Relaxed structures from a DFT study of these cases:
- a single Cu adatom on Si(111), with one CH3 on each top Si atom
- a 2-atom Cu cluster on Si(111), with one CH3 on each top Si atom
- a 3-atom Cu cluster on Si(111), with one CH3 on each top Si atom
- a 4-atom Cu cluster on Si(111), with one CH3 on each top Si atom
- a 5-atom Cu cluster on Si(111), with one CH3 on each top Si atom
- a 6-atom Cu cluster on Si(111), with one CH3 on each top Si atom

They can include metastable forms and reference structures, such as a clean host or a free molecule. Learned potentials proposed many of the starting structures, and made any amorphous part.

A slab (C9Cu3H36Si54, net moment 1 μB), relaxed in PBEsol with the first 27 atoms held:
102
Lattice="11.531 0 0 -5.7655 9.9861 0 0 0 29.4" pbc="T T F"
H 1.919 1.111 2
H 5.762 1.111 2
H 9.606 1.111 2
H -0.003 4.44 2
H 3.841 4.44 2
H 7.684 4.44 2
H -1.925 7.769 2
H 1.919 7.769 2
H 5.762 7.769 2
Si 1.919 1.111 3.496
Si 5.762 1.111 3.496
Si 9.606 1.111 3.496
Si -0.003 4.44 3.496
Si 3.841 4.44 3.496
Si 7.684 4.44 3.496
Si -1.925 7.769 3.496
Si 1.919 7.769 3.496
Si 5.762 7.769 3.496
Si 3.841 0.002 4.28
Si 7.684 0.002 4.28
Si 11.528 0.002 4.28
Si 1.919 3.33 4.28
Si 5.762 3.33 4.28
Si 9.606 3.33 4.28
Si -0.003 6.659 4.28
Si 3.841 6.659 4.28
Si 7.684 6.659 4.28
Si 3.842 0 6.626
Si 7.683 0.001 6.626
Si 1.921 3.33 6.626
Si 5.762 3.33 6.625
Si 9.605 3.329 6.625
Si -0.003 6.66 6.627
Si 3.842 6.66 6.625
Si 7.681 6.659 6.624
Si 5.763 9.984 6.622
Si -0.002 2.217 7.396
Si 3.842 2.219 7.408
Si 7.683 2.22 7.407
Si 5.761 5.548 7.409
Si -1.927 5.55 7.401
Si 1.92 5.55 7.408
Si -3.846 8.877 7.406
Si -0.003 8.877 7.412
Si 3.84 8.879 7.405
Si -0.002 2.198 9.742
Si -1.939 5.557 9.748
Si 3.843 2.22 9.755
Si 7.682 2.22 9.754
Si 1.932 5.557 9.757
Si 5.761 5.55 9.757
Si -3.846 8.875 9.752
Si -0.002 8.879 9.761
Si 3.841 8.876 9.751
Si 1.925 1.107 10.546
Si 9.602 1.108 10.542
Si -0.005 4.431 10.476
Si 7.681 4.437 10.548
Si 5.763 7.769 10.545
Si 5.763 1.112 10.55
Si 3.845 4.436 10.555
Si -1.924 7.772 10.551
Si 1.92 7.775 10.554
C 1.929 1.087 12.45
C 9.611 1.117 12.447
C -0.024 4.379 12.403
C 5.758 7.771 12.449
C 5.767 1.114 12.455
C 3.835 4.428 12.459
C 7.677 4.441 12.453
C -1.96 7.768 12.453
C 1.96 7.794 12.455
H 1.047 4.214 12.717
H -0.459 5.37 12.73
H 1.263 0.3 12.836
H 8.969 0.317 12.846
H 2.942 0.889 12.833
H 6.788 0.987 12.846
H 10.628 0.961 12.839
H 9.235 2.076 12.839
H -0.653 3.551 12.766
H 7.032 3.638 12.843
H 7.3 5.398 12.844
H -2.681 7.024 12.827
H 5.119 6.965 12.841
H 2.985 7.641 12.825
H 6.773 7.622 12.847
H 5.378 8.726 12.842
H -2.27 8.752 12.838
H 5.151 0.292 12.852
H 1.598 2.049 12.872
H 5.367 2.061 12.851
H 3.229 3.596 12.853
H 4.853 4.314 12.865
H 8.69 4.287 12.858
H 3.415 5.361 12.869
H 1.326 7.004 12.903
H -0.976 7.533 12.895
H 1.593 8.753 12.852
Cu 0.574 5.169 14.246
Cu 1.963 5 16.041
Cu 0.269 6.614 15.969

A slab (C9Cu3H36Si54, net moment 1 μB), relaxed in rev-vdW-DF2 with the first 27 atoms held:
102
Lattice="11.531 0 0 -5.7655 9.9861 0 0 0 29.4" pbc="T T F"
H 1.919 1.111 2
H 5.762 1.111 2
H 9.606 1.111 2
H -0.003 4.44 2
H 3.841 4.44 2
H 7.684 4.44 2
H -1.925 7.769 2
H 1.919 7.769 2
H 5.762 7.769 2
Si 1.919 1.111 3.496
Si 5.762 1.111 3.496
Si 9.606 1.111 3.496
Si -0.003 4.44 3.496
Si 3.841 4.44 3.496
Si 7.684 4.44 3.496
Si -1.925 7.769 3.496
Si 1.919 7.769 3.496
Si 5.762 7.769 3.496
Si 3.841 0.002 4.28
Si 7.684 0.002 4.28
Si 11.528 0.002 4.28
Si 1.919 3.33 4.28
Si 5.762 3.33 4.28
Si 9.606 3.33 4.28
Si -0.003 6.659 4.28
Si 3.841 6.659 4.28
Si 7.684 6.659 4.28
Si 3.841 0.002 6.636
Si 7.684 0.001 6.637
Si 1.921 3.331 6.637
Si 5.762 3.33 6.637
Si 9.605 3.329 6.636
Si -0.003 6.661 6.637
Si 3.842 6.66 6.636
Si 7.681 6.66 6.635
Si 5.764 9.984 6.634
Si -0.002 2.217 7.42
Si 3.842 2.22 7.431
Si 7.683 2.22 7.43
Si 5.762 5.549 7.43
Si -1.928 5.55 7.421
Si 1.919 5.551 7.428
Si -3.845 8.878 7.432
Si -0.003 8.879 7.431
Si 3.841 8.879 7.429
Si -0.002 2.201 9.775
Si 3.843 2.221 9.787
Si 7.683 2.22 9.787
Si -1.939 5.557 9.777
Si 1.933 5.557 9.787
Si 5.762 5.551 9.787
Si -3.847 8.877 9.79
Si -0.002 8.88 9.788
Si 3.843 8.877 9.785
Si -0.006 4.435 10.515
Si 1.925 1.11 10.587
Si 5.763 1.111 10.589
Si 9.603 1.11 10.583
Si 3.846 4.437 10.588
Si 7.681 4.437 10.585
Si -1.921 7.772 10.586
Si 1.92 7.776 10.587
Si 5.763 7.768 10.588
C 1.927 1.104 12.502
C 5.761 1.113 12.503
C 9.613 1.12 12.499
C -0.028 4.394 12.453
C 3.838 4.44 12.501
C 7.675 4.438 12.5
C -1.928 7.758 12.499
C 1.934 7.801 12.497
C 5.758 7.767 12.502
H -0.648 3.563 12.816
H 1.032 4.248 12.777
H -0.467 5.372 12.78
H 1.284 0.303 12.895
H 5.159 0.284 12.899
H 9.001 0.3 12.901
H 2.942 0.941 12.891
H 6.781 1.006 12.898
H 10.634 0.999 12.891
H 1.565 2.057 12.913
H 5.344 2.051 12.895
H 9.207 2.063 12.892
H 3.228 3.617 12.902
H 7.037 3.63 12.887
H 4.855 4.321 12.902
H 8.685 4.291 12.908
H 3.431 5.38 12.901
H 7.29 5.388 12.896
H -2.572 6.957 12.892
H 1.286 7.019 12.929
H 5.132 6.955 12.895
H -0.918 7.598 12.911
H 2.948 7.639 12.893
H 6.774 7.633 12.898
H -2.298 8.71 12.905
H 5.366 8.716 12.895
H 1.571 8.765 12.883
Cu 0.524 5.16 14.416
Cu 1.929 5.038 16.231
Cu 0.103 6.593 16.162

A slab (C9Cu4H36Si54), relaxed in r2SCAN+rVV10 with the first 27 atoms held:
103
Lattice="11.531 0 0 -5.7655 9.9861 0 0 0 29.4" pbc="T T F"
H 1.919 1.111 2
H 5.762 1.111 2
H 9.606 1.111 2
H -0.003 4.44 2
H 3.841 4.44 2
H 7.684 4.44 2
H -1.925 7.769 2
H 1.919 7.769 2
H 5.762 7.769 2
Si 1.919 1.111 3.496
Si 5.762 1.111 3.496
Si 9.606 1.111 3.496
Si -0.003 4.44 3.496
Si 3.841 4.44 3.496
Si 7.684 4.44 3.496
Si -1.925 7.769 3.496
Si 1.919 7.769 3.496
Si 5.762 7.769 3.496
Si 3.841 0.002 4.28
Si 7.684 0.002 4.28
Si 11.528 0.002 4.28
Si 1.919 3.33 4.28
Si 5.762 3.33 4.28
Si 9.606 3.33 4.28
Si -0.003 6.659 4.28
Si 3.841 6.659 4.28
Si 7.684 6.659 4.28
Si 3.838 0.001 6.631
Si 7.682 0.003 6.632
Si 11.525 0.003 6.632
Si 1.915 3.33 6.632
Si 5.761 3.33 6.632
Si 9.604 3.331 6.632
Si -3.845 6.662 6.629
Si -0.008 6.662 6.63
Si 3.839 6.662 6.632
Si -0.008 2.222 7.425
Si 3.836 2.221 7.42
Si 7.681 2.223 7.425
Si -1.929 5.551 7.425
Si 1.912 5.553 7.414
Si 5.763 5.553 7.414
Si -3.851 8.88 7.423
Si -0.007 8.88 7.423
Si 3.836 8.882 7.425
Si -0.008 2.223 9.777
Si 3.835 2.213 9.772
Si 7.681 2.224 9.777
Si -1.931 5.555 9.778
Si 1.9 5.563 9.764
Si 5.774 5.563 9.763
Si -3.849 8.882 9.775
Si -0.009 8.882 9.775
Si 3.836 8.885 9.777
Si 3.835 4.452 10.502
Si 1.909 1.113 10.576
Si 5.759 1.114 10.574
Si 9.6 1.117 10.579
Si -0.012 4.442 10.572
Si 7.679 4.441 10.579
Si -1.931 7.773 10.577
Si 1.912 7.778 10.575
Si 5.756 7.777 10.573
C 3.859 4.484 12.422
C 1.899 1.093 12.478
C 5.748 1.107 12.477
C 9.594 1.113 12.484
C -0.006 4.447 12.478
C 7.685 4.436 12.484
C -1.941 7.769 12.481
C 1.897 7.77 12.48
C 5.745 7.761 12.479
H 4.53 3.656 12.735
H 2.817 4.35 12.77
H 4.259 5.432 12.785
H 2.527 0.291 12.87
H 6.351 0.288 12.873
H 10.186 0.283 12.875
H 0.888 0.945 12.863
H 4.736 0.995 12.871
H 8.579 1.015 12.873
H 2.265 2.033 12.905
H 6.152 2.038 12.885
H 10.017 2.038 12.88
H 0.613 3.636 12.876
H 8.312 3.628 12.864
H -1.015 4.319 12.876
H 6.684 4.294 12.898
H 0.39 5.386 12.87
H 8.075 5.376 12.879
H -1.343 6.946 12.874
H 2.491 6.948 12.883
H 6.337 6.932 12.87
H -2.957 7.659 12.865
H 0.881 7.664 12.862
H 4.728 7.66 12.864
H -1.533 8.7 12.878
H 2.307 8.701 12.877
H 6.16 8.686 12.881
Cu 3.657 3.678 14.445
Cu 1.528 3.53 15.454
Cu 5.586 3.019 15.63
Cu 3.469 2.934 16.549

A slab (C9Cu4H36Si54), relaxed in r2SCAN+rVV10 with the first 27 atoms held:
103
Lattice="11.531 0 0 -5.7655 9.9861 0 0 0 29.4" pbc="T T F"
H 1.919 1.111 2
H 5.762 1.111 2
H 9.606 1.111 2
H -0.003 4.44 2
H 3.841 4.44 2
H 7.684 4.44 2
H -1.925 7.769 2
H 1.919 7.769 2
H 5.762 7.769 2
Si 1.919 1.111 3.496
Si 5.762 1.111 3.496
Si 9.606 1.111 3.496
Si -0.003 4.44 3.496
Si 3.841 4.44 3.496
Si 7.684 4.44 3.496
Si -1.925 7.769 3.496
Si 1.919 7.769 3.496
Si 5.762 7.769 3.496
Si 3.841 0.002 4.28
Si 7.684 0.002 4.28
Si 11.528 0.002 4.28
Si 1.919 3.33 4.28
Si 5.762 3.33 4.28
Si 9.606 3.33 4.28
Si -0.003 6.659 4.28
Si 3.841 6.659 4.28
Si 7.684 6.659 4.28
Si 3.84 0.001 6.628
Si 7.682 0.003 6.627
Si 11.526 0.001 6.628
Si 1.918 3.332 6.627
Si 5.764 3.33 6.625
Si 9.604 3.333 6.626
Si -0.004 6.66 6.628
Si 3.839 6.659 6.627
Si 7.684 6.659 6.628
Si -0.005 2.222 7.406
Si 3.842 2.222 7.406
Si 7.685 2.222 7.413
Si 5.762 5.548 7.41
Si -1.925 5.55 7.413
Si 1.918 5.55 7.414
Si -3.848 8.878 7.415
Si -0.003 8.879 7.413
Si 3.837 8.879 7.41
Si -0.015 2.228 9.754
Si 3.851 2.226 9.753
Si 7.687 2.224 9.761
Si -1.926 5.549 9.761
Si 5.762 5.543 9.756
Si 1.918 5.551 9.762
Si -3.847 8.866 9.767
Si -0.003 8.879 9.76
Si 3.834 8.879 9.756
Si 1.916 1.116 10.506
Si 5.768 1.111 10.548
Si 5.751 7.761 10.539
Si 9.604 1.108 10.555
Si -0.003 4.443 10.554
Si 3.839 4.441 10.554
Si 7.685 4.442 10.557
Si -1.918 7.766 10.556
Si 1.916 7.769 10.556
C 1.9 1.167 12.427
C 5.731 7.749 12.447
C 5.772 1.127 12.453
C 9.601 1.103 12.461
C -0.002 4.436 12.46
C 3.845 4.444 12.46
C 7.689 4.447 12.462
C -1.905 7.76 12.457
C 1.911 7.77 12.46
H 1.288 0.313 12.786
H 8.977 0.295 12.847
H 6.782 1 12.847
H 2.96 1.116 12.765
H 1.465 2.098 12.793
H 5.383 2.072 12.838
H 8.703 4.329 12.85
H 4.86 4.357 12.85
H 3.415 5.369 12.849
H 1.316 6.941 12.849
H 5.128 6.924 12.833
H 6.745 7.641 12.847
H 5.318 8.681 12.841
H 5.153 0.328 12.868
H 10.606 0.966 12.865
H 9.21 2.042 12.855
H -0.597 3.609 12.851
H 3.263 3.614 12.864
H 7.081 3.633 12.86
H 1.012 4.338 12.852
H -0.421 5.363 12.854
H 7.292 5.385 12.855
H -2.542 6.973 12.865
H -0.898 7.618 12.85
H 2.922 7.669 12.857
H -2.272 8.71 12.866
H 1.487 8.696 12.853
Cu 2.432 0.23 14.351
Cu -4.717 8.468 15.17
Cu 4.348 0.867 15.568
Cu -2.935 9.302 16.359

A slab (C9Cu4H36Si54), relaxed in r2SCAN+rVV10 with the first 27 atoms held:
103
Lattice="11.531 0 0 -5.7655 9.9861 0 0 0 29.4" pbc="T T F"
H 1.919 1.111 2
H 5.762 1.111 2
H 9.606 1.111 2
H -0.003 4.44 2
H 3.841 4.44 2
H 7.684 4.44 2
H -1.925 7.769 2
H 1.919 7.769 2
H 5.762 7.769 2
Si 1.919 1.111 3.496
Si 5.762 1.111 3.496
Si 9.606 1.111 3.496
Si -0.003 4.44 3.496
Si 3.841 4.44 3.496
Si 7.684 4.44 3.496
Si -1.925 7.769 3.496
Si 1.919 7.769 3.496
Si 5.762 7.769 3.496
Si 3.841 0.002 4.28
Si 7.684 0.002 4.28
Si 11.528 0.002 4.28
Si 1.919 3.33 4.28
Si 5.762 3.33 4.28
Si 9.606 3.33 4.28
Si -0.003 6.659 4.28
Si 3.841 6.659 4.28
Si 7.684 6.659 4.28
Si 3.841 0.001 6.628
Si 7.685 0 6.627
Si 11.528 0.001 6.627
Si -1.924 3.331 6.626
Si 1.919 3.328 6.628
Si 5.763 3.329 6.628
Si -3.845 6.661 6.625
Si -0.006 6.658 6.625
Si 3.841 6.66 6.627
Si -0.003 2.22 7.411
Si 3.842 2.22 7.416
Si 7.687 2.22 7.408
Si -1.927 5.549 7.412
Si 1.917 5.55 7.404
Si 5.765 5.55 7.404
Si -3.847 8.878 7.412
Si -0.003 8.875 7.408
Si 3.841 8.878 7.412
Si -0.002 2.22 9.758
Si 3.843 2.208 9.769
Si 7.693 2.22 9.755
Si -1.925 5.55 9.761
Si 1.909 5.552 9.75
Si 5.777 5.556 9.751
Si -3.844 8.877 9.76
Si -0.001 8.867 9.756
Si 3.842 8.877 9.761
Si 5.777 1.1 10.534
Si -0.006 4.437 10.549
Si 3.846 4.446 10.501
Si 1.913 1.108 10.556
Si 9.611 1.109 10.554
Si 7.687 4.435 10.553
Si -1.925 7.768 10.556
Si 1.923 7.766 10.555
Si 5.765 7.771 10.552
C 5.796 1.08 12.445
C 3.852 4.512 12.42
C 1.891 1.101 12.457
C 9.611 1.11 12.458
C 7.684 4.427 12.458
C -0.012 4.45 12.452
C -1.933 7.772 12.46
C 1.912 7.768 12.461
C 5.761 7.766 12.457
H 6.386 0.246 12.829
H 10.207 0.284 12.85
H 0.877 0.981 12.842
H 4.772 0.978 12.831
H 6.216 2.008 12.842
H 8.304 3.617 12.846
H 4.462 3.657 12.789
H -1.024 4.326 12.843
H 2.791 4.462 12.752
H 0.379 5.393 12.841
H 4.286 5.445 12.781
H -2.947 7.644 12.844
H 0.894 7.681 12.845
H 4.745 7.671 12.847
H 2.504 0.296 12.867
H 8.598 1.005 12.851
H 2.281 2.039 12.872
H 10.029 2.038 12.852
H 0.603 3.649 12.869
H 6.676 4.291 12.857
H 8.074 5.365 12.856
H 2.491 6.937 12.869
H 6.352 6.938 12.851
H -1.32 6.962 12.859
H -1.545 8.712 12.857
H 2.34 8.693 12.852
H 6.182 8.693 12.851
Cu 3.337 3.567 14.344
Cu 4.696 1.712 14.986
Cu 1.545 4.23 15.709
Cu 3.019 2.547 16.313

A slab (C9Cu4H36Si54), relaxed in PBEsol with the first 27 atoms held:
103
Lattice="11.531 0 0 -5.7655 9.9861 0 0 0 29.4" pbc="T T F"
H 1.919 1.111 2
H 5.762 1.111 2
H 9.606 1.111 2
H -0.003 4.44 2
H 3.841 4.44 2
H 7.684 4.44 2
H -1.925 7.769 2
H 1.919 7.769 2
H 5.762 7.769 2
Si 1.919 1.111 3.496
Si 5.762 1.111 3.496
Si 9.606 1.111 3.496
Si -0.003 4.44 3.496
Si 3.841 4.44 3.496
Si 7.684 4.44 3.496
Si -1.925 7.769 3.496
Si 1.919 7.769 3.496
Si 5.762 7.769 3.496
Si 3.841 0.002 4.28
Si 7.684 0.002 4.28
Si 11.528 0.002 4.28
Si 1.919 3.33 4.28
Si 5.762 3.33 4.28
Si 9.606 3.33 4.28
Si -0.003 6.659 4.28
Si 3.841 6.659 4.28
Si 7.684 6.659 4.28
Si -0.002 0.003 6.625
Si 3.84 0.004 6.627
Si 7.684 0 6.625
Si -1.922 3.33 6.624
Si 1.921 3.328 6.627
Si 5.764 3.329 6.627
Si -3.844 6.662 6.624
Si -0.008 6.657 6.621
Si 3.841 6.66 6.625
Si -0.002 2.221 7.409
Si 3.843 2.221 7.418
Si 7.688 2.22 7.402
Si -1.927 5.548 7.409
Si 1.915 5.551 7.395
Si 5.765 5.551 7.4
Si -3.846 8.88 7.408
Si -0.004 8.874 7.4
Si 3.842 8.879 7.406
Si 7.698 2.221 9.747
Si 1.902 5.555 9.739
Si 5.776 5.559 9.746
Si -0.003 8.862 9.744
Si 0 2.221 9.756
Si 3.843 2.212 9.773
Si -1.926 5.548 9.756
Si -3.844 8.881 9.755
Si 3.842 8.879 9.753
Si 5.782 1.095 10.517
Si 9.613 1.109 10.548
Si -0.007 4.437 10.549
Si 7.684 4.435 10.547
Si 3.838 4.456 10.492
Si -1.928 7.765 10.548
Si 1.923 7.768 10.544
Si 5.764 7.775 10.545
Si 1.914 1.109 10.558
C 5.811 1.03 12.435
C 3.834 4.559 12.408
C 1.91 7.777 12.449
C 5.76 7.772 12.45
C 1.893 1.089 12.459
C 9.616 1.111 12.452
C 7.685 4.415 12.45
C -0.007 4.458 12.451
C -1.939 7.751 12.451
H 2.761 4.477 12.745
H 4.243 5.523 12.745
H 6.458 0.214 12.793
H 10.248 0.298 12.843
H 4.767 0.842 12.786
H 0.871 0.939 12.84
H 6.182 1.995 12.844
H 10.009 2.061 12.845
H 8.36 3.634 12.832
H 4.491 3.719 12.784
H -1.021 4.286 12.845
H 0.34 5.429 12.836
H -1.288 6.955 12.844
H 6.381 6.954 12.847
H -2.958 7.573 12.831
H 4.739 7.649 12.844
H 0.886 7.66 12.838
H 2.315 8.725 12.838
H 6.16 8.72 12.844
H 2.526 0.282 12.861
H 8.601 0.971 12.853
H 2.269 2.037 12.896
H 0.652 3.683 12.878
H 6.681 4.215 12.858
H 8.026 5.381 12.855
H 2.519 6.959 12.866
H -1.593 8.71 12.868
Cu 3.423 3.637 14.296
Cu 4.902 1.737 14.547
Cu 1.973 4.215 16.021
Cu 3.565 2.517 16.233

A slab (C9Cu4H36Si54), relaxed in rev-vdW-DF2 with the first 27 atoms held:
103
Lattice="11.531 0 0 -5.7655 9.9861 0 0 0 29.4" pbc="T T F"
H 1.919 1.111 2
H 5.762 1.111 2
H 9.606 1.111 2
H -0.003 4.44 2
H 3.841 4.44 2
H 7.684 4.44 2
H -1.925 7.769 2
H 1.919 7.769 2
H 5.762 7.769 2
Si 1.919 1.111 3.496
Si 5.762 1.111 3.496
Si 9.606 1.111 3.496
Si -0.003 4.44 3.496
Si 3.841 4.44 3.496
Si 7.684 4.44 3.496
Si -1.925 7.769 3.496
Si 1.919 7.769 3.496
Si 5.762 7.769 3.496
Si 3.841 0.002 4.28
Si 7.684 0.002 4.28
Si 11.528 0.002 4.28
Si 1.919 3.33 4.28
Si 5.762 3.33 4.28
Si 9.606 3.33 4.28
Si -0.003 6.659 4.28
Si 3.841 6.659 4.28
Si 7.684 6.659 4.28
Si 3.84 0 6.637
Si 7.684 0.001 6.637
Si 11.526 0.002 6.637
Si 1.918 3.329 6.637
Si 5.763 3.329 6.637
Si 9.607 3.331 6.636
Si -3.846 6.662 6.635
Si -0.006 6.659 6.634
Si 3.84 6.661 6.636
Si -0.004 2.22 7.431
Si 3.84 2.22 7.43
Si 7.686 2.221 7.428
Si -1.928 5.55 7.428
Si 1.917 5.55 7.423
Si 5.764 5.551 7.423
Si -3.849 8.88 7.432
Si -0.003 8.876 7.428
Si 3.839 8.879 7.433
Si -0.006 2.218 9.788
Si 3.841 2.206 9.789
Si 7.686 2.22 9.783
Si -1.93 5.552 9.784
Si 1.906 5.553 9.779
Si 5.774 5.557 9.779
Si -3.848 8.881 9.79
Si -0.004 8.871 9.784
Si 3.837 8.879 9.791
Si 3.842 4.44 10.533
Si 1.914 1.113 10.594
Si 5.77 1.103 10.576
Si 9.604 1.111 10.591
Si -0.011 4.438 10.576
Si 7.684 4.436 10.585
Si -1.928 7.769 10.584
Si 1.918 7.767 10.59
Si 5.76 7.772 10.588
C 1.91 1.107 12.508
C 5.78 1.099 12.49
C 9.602 1.114 12.506
C 7.688 4.435 12.499
C -0.016 4.451 12.487
C 3.861 4.481 12.467
C -1.932 7.776 12.497
C 1.91 7.765 12.505
C 5.756 7.762 12.503
H 4.492 3.632 12.814
H 2.799 4.392 12.803
H 4.279 5.434 12.821
H 2.547 0.304 12.904
H 6.397 0.277 12.88
H 10.218 0.294 12.901
H 0.892 0.957 12.898
H 4.766 0.98 12.899
H 8.584 0.993 12.901
H 6.187 2.041 12.888
H 2.284 2.056 12.927
H 10.008 2.057 12.901
H 8.335 3.637 12.889
H 0.623 3.658 12.902
H -1.031 4.3 12.883
H 6.678 4.271 12.905
H 0.354 5.411 12.875
H 8.058 5.392 12.895
H 2.52 6.945 12.913
H 6.375 6.942 12.897
H -1.297 6.973 12.897
H -2.948 7.629 12.889
H 0.89 7.644 12.897
H 4.737 7.637 12.898
H -1.556 8.732 12.889
H 2.312 8.709 12.901
H 6.156 8.705 12.902
Cu 3.462 3.76 14.556
Cu 4.878 2.16 15.659
Cu 1.61 4.715 15.754
Cu 3.083 3.192 16.733

A slab (C9Cu5H36Si54, net moment 1 μB), relaxed in r2SCAN+rVV10 with the first 27 atoms held:
104
Lattice="11.531 0 0 -5.7655 9.9861 0 0 0 29.4" pbc="T T F"
H 1.919 1.111 2
H 5.762 1.111 2
H 9.606 1.111 2
H -0.003 4.44 2
H 3.841 4.44 2
H 7.684 4.44 2
H -1.925 7.769 2
H 1.919 7.769 2
H 5.762 7.769 2
Si 1.919 1.111 3.496
Si 5.762 1.111 3.496
Si 9.606 1.111 3.496
Si -0.003 4.44 3.496
Si 3.841 4.44 3.496
Si 7.684 4.44 3.496
Si -1.925 7.769 3.496
Si 1.919 7.769 3.496
Si 5.762 7.769 3.496
Si 3.841 0.002 4.28
Si 7.684 0.002 4.28
Si 11.528 0.002 4.28
Si 1.919 3.33 4.28
Si 5.762 3.33 4.28
Si 9.606 3.33 4.28
Si -0.003 6.659 4.28
Si 3.841 6.659 4.28
Si 7.684 6.659 4.28
Si 3.838 0.003 6.636
Si 7.68 0.003 6.635
Si 11.525 0.003 6.635
Si 1.917 3.333 6.635
Si 5.758 3.334 6.634
Si 9.602 3.333 6.635
Si -0.007 6.661 6.636
Si 3.838 6.659 6.634
Si 7.68 6.66 6.635
Si -0.008 2.225 7.426
Si 3.836 2.224 7.429
Si 7.676 2.226 7.424
Si -1.932 5.553 7.429
Si 1.914 5.553 7.429
Si 5.756 5.553 7.433
Si -3.853 8.88 7.429
Si -0.009 8.881 7.432
Si 3.835 8.879 7.424
Si -0.008 2.228 9.779
Si 3.84 2.229 9.784
Si 7.675 2.229 9.777
Si -1.933 5.559 9.785
Si 1.916 5.56 9.784
Si 5.756 5.556 9.79
Si -3.852 8.881 9.785
Si -0.008 8.886 9.789
Si 3.834 8.88 9.777
Si 1.914 1.118 10.567
Si 5.756 1.119 10.586
Si 9.594 1.117 10.557
Si 3.831 4.446 10.586
Si 7.676 4.446 10.584
Si -0.01 4.451 10.571
Si -1.932 7.777 10.586
Si 1.911 7.778 10.587
Si 5.752 7.777 10.584
C 1.899 1.11 12.478
C 5.753 1.118 12.492
C 9.575 1.112 12.455
C 3.823 4.436 12.493
C 7.672 4.444 12.493
C -0.018 4.452 12.484
C -1.943 7.775 12.493
C 1.91 7.774 12.494
C 5.739 7.776 12.494
H 0.872 0.979 12.838
H 8.563 0.983 12.844
H 2.505 0.292 12.874
H 6.369 0.307 12.883
H 10.193 0.306 12.861
H 4.741 0.991 12.881
H 2.284 2.051 12.876
H 6.149 2.057 12.886
H 9.962 2.051 12.859
H 0.58 3.617 12.865
H 4.446 3.628 12.879
H 8.288 3.627 12.883
H -1.04 4.341 12.859
H 2.812 4.295 12.881
H 6.66 4.317 12.881
H 0.397 5.38 12.881
H 4.206 5.378 12.89
H 8.072 5.381 12.886
H 2.506 6.946 12.881
H -1.331 6.961 12.886
H 6.363 6.973 12.889
H 4.723 7.636 12.872
H -2.957 7.651 12.878
H 0.895 7.668 12.882
H -1.546 8.713 12.886
H 2.326 8.702 12.891
H 6.113 8.725 12.889
Cu -0.467 3.333 15.119
Cu 0.719 1.3 15.174
Cu 8.774 3.289 15.434
Cu 5.296 9.32 15.438
Cu 9.961 1.337 15.611

A slab (C9Cu5H36Si54, net moment 1 μB), relaxed in r2SCAN+rVV10 with the first 27 atoms held:
104
Lattice="11.531 0 0 -5.7655 9.9861 0 0 0 29.4" pbc="T T F"
H 1.919 1.111 2
H 5.762 1.111 2
H 9.606 1.111 2
H -0.003 4.44 2
H 3.841 4.44 2
H 7.684 4.44 2
H -1.925 7.769 2
H 1.919 7.769 2
H 5.762 7.769 2
Si 1.919 1.111 3.496
Si 5.762 1.111 3.496
Si 9.606 1.111 3.496
Si -0.003 4.44 3.496
Si 3.841 4.44 3.496
Si 7.684 4.44 3.496
Si -1.925 7.769 3.496
Si 1.919 7.769 3.496
Si 5.762 7.769 3.496
Si 3.841 0.002 4.28
Si 7.684 0.002 4.28
Si 11.528 0.002 4.28
Si 1.919 3.33 4.28
Si 5.762 3.33 4.28
Si 9.606 3.33 4.28
Si -0.003 6.659 4.28
Si 3.841 6.659 4.28
Si 7.684 6.659 4.28
Si 3.837 0.004 6.636
Si 7.68 0.003 6.635
Si 11.525 0.003 6.635
Si 1.917 3.333 6.635
Si 5.757 3.333 6.635
Si 9.602 3.332 6.635
Si -0.006 6.661 6.636
Si 3.837 6.659 6.632
Si 7.68 6.662 6.636
Si -0.007 2.225 7.425
Si 3.834 2.224 7.432
Si 7.676 2.224 7.424
Si -1.931 5.553 7.428
Si 1.914 5.553 7.43
Si 5.756 5.554 7.429
Si -3.853 8.882 7.432
Si -0.01 8.882 7.431
Si 3.834 8.878 7.423
Si -0.006 2.228 9.778
Si 3.834 2.229 9.789
Si 7.675 2.228 9.778
Si -1.93 5.559 9.783
Si 1.916 5.56 9.786
Si 5.753 5.56 9.785
Si -3.853 8.885 9.788
Si -0.009 8.884 9.787
Si 3.834 8.879 9.775
Si 1.909 1.119 10.583
Si 5.754 1.119 10.583
Si 9.597 1.115 10.553
Si -0.009 4.449 10.572
Si 3.832 4.448 10.587
Si 7.673 4.45 10.569
Si -1.934 7.777 10.586
Si 1.911 7.779 10.587
Si 5.752 7.779 10.586
C 1.899 1.117 12.494
C 5.753 1.113 12.493
C 9.591 1.099 12.451
C -0.012 4.446 12.484
C 3.83 4.442 12.494
C 7.673 4.44 12.479
C -1.943 7.769 12.493
C 1.904 7.777 12.493
C 5.742 7.778 12.492
H 10.204 0.285 12.845
H 8.58 0.977 12.846
H 8.304 3.621 12.844
H 2.499 0.294 12.887
H 6.372 0.296 12.874
H 0.879 1.007 12.875
H 4.742 0.987 12.886
H 6.158 2.049 12.886
H 9.987 2.033 12.858
H 2.302 2.052 12.887
H 0.596 3.621 12.867
H 4.447 3.629 12.881
H -1.032 4.32 12.863
H 2.819 4.312 12.884
H 6.665 4.291 12.872
H 0.386 5.381 12.881
H 4.224 5.38 12.888
H 8.066 5.377 12.877
H -1.334 6.953 12.884
H 2.513 6.96 12.884
H 6.359 6.968 12.884
H -2.957 7.647 12.877
H 4.73 7.648 12.878
H 0.89 7.656 12.878
H -1.545 8.706 12.888
H 2.304 8.713 12.89
H 6.13 8.719 12.888
Cu -0.769 3.473 15.181
Cu 8.408 3.461 15.189
Cu 7.311 1.435 15.386
Cu 0.348 1.461 15.396
Cu 9.595 1.491 15.579
